Relaxed structures: Ge0.875Sn0.125/Si on Si0.25Ge0.75(001)

Each layer is strained to the substrate's lattice, and an alloy is one quasirandom cell.

A superlattice of the two layers (Ge43Si48Sn5), relaxed in r2SCAN:
96
Lattice="7.9139 0 0 0 7.9139 0 0 0 33.6026" pbc="T T T"
Ge 3.976 3.956 0.745
Ge 7.897 3.983 0.714
Ge 7.911 7.883 0.734
Ge 3.966 7.91 0.765
Ge 1.965 3.984 2.124
Ge 5.952 3.969 2.198
Ge 1.966 7.884 2.178
Ge 5.954 7.893 2.202
Ge 1.896 2.004 3.506
Ge 6.024 1.975 3.602
Ge 1.992 5.903 3.628
Ge 5.928 5.93 3.675
Ge 0.052 1.999 5.067
Sn 3.912 1.994 5.08
Ge 0.025 5.912 5.067
Ge 3.936 5.903 5.127
Ge 0.104 7.904 6.456
Ge 0.027 3.967 6.55
Ge 3.832 7.834 6.582
Ge 3.941 4.015 6.675
Sn 5.963 0.05 7.99
Ge 5.978 3.933 8.009
Ge 1.946 3.99 8.09
Ge 1.928 7.873 8.077
Ge 1.898 1.974 9.471
Ge 6.032 2.076 9.546
Ge 1.954 5.933 9.597
Sn 5.932 5.867 9.691
Ge 0.029 2.001 11.045
Sn 3.944 1.996 11.052
Ge 0.104 5.923 11.151
Ge 3.832 5.919 11.173
Ge 0.023 0.009 12.512
Ge 0.048 3.955 12.55
Ge 3.934 7.857 12.626
Ge 3.909 4.014 12.664
Ge 5.971 3.992 13.984
Ge 1.94 7.911 14.03
Ge 5.972 7.881 13.981
Ge 1.94 3.965 14.078
Ge 1.888 1.968 15.442
Ge 6.022 1.979 15.363
Ge 1.951 5.949 15.504
Ge 5.963 5.937 15.479
Sn 3.976 1.976 16.926
Ge 7.892 1.975 16.925
Ge 3.963 5.942 16.919
Ge 7.907 5.941 16.957
Si 7.903 0.004 18.329
Si 7.907 3.956 18.321
Si 3.963 4.053 18.388
Si 3.966 7.821 18.397
Si 1.964 3.974 19.671
Si 5.949 3.978 19.683
Si 1.964 7.898 19.674
Si 5.949 7.895 19.691
Si 1.982 1.98 20.989
Si 5.933 1.981 20.996
Si 1.954 5.935 21.022
Si 5.96 5.934 21.035
Si 0.002 1.979 22.326
Si 3.956 1.979 22.329
Si 3.955 5.935 22.331
Si 0.003 5.935 22.372
Si 0.002 0.009 23.675
Si 3.957 0.001 23.662
Si 0.002 3.948 23.675
Si 3.957 3.956 23.663
Si 1.982 0.003 24.998
Si 5.934 0.003 24.997
Si 1.982 3.953 24.998
Si 5.934 3.953 24.997
Si 1.983 1.978 26.328
Si 5.934 1.978 26.329
Si 1.98 5.934 26.324
Si 5.937 5.935 26.325
Si 0.003 1.978 27.656
Si 3.957 1.978 27.655
Si 0.003 5.934 27.656
Si 3.957 5.934 27.656
Si 0.004 0 28.985
Si 3.956 0.002 28.981
Si 0.003 3.955 28.989
Si 3.958 3.953 28.985
Si 1.983 0.001 30.317
Si 5.934 0.002 30.305
Si 1.983 3.952 30.32
Si 5.934 3.951 30.313
Si 5.938 1.972 31.647
Si 1.989 5.935 31.643
Si 5.929 5.939 31.626
Si 1.98 1.975 31.658
Si 7.906 5.938 32.932
Si 3.965 1.972 32.98
Si 7.91 1.972 32.982
Si 3.968 5.938 32.975
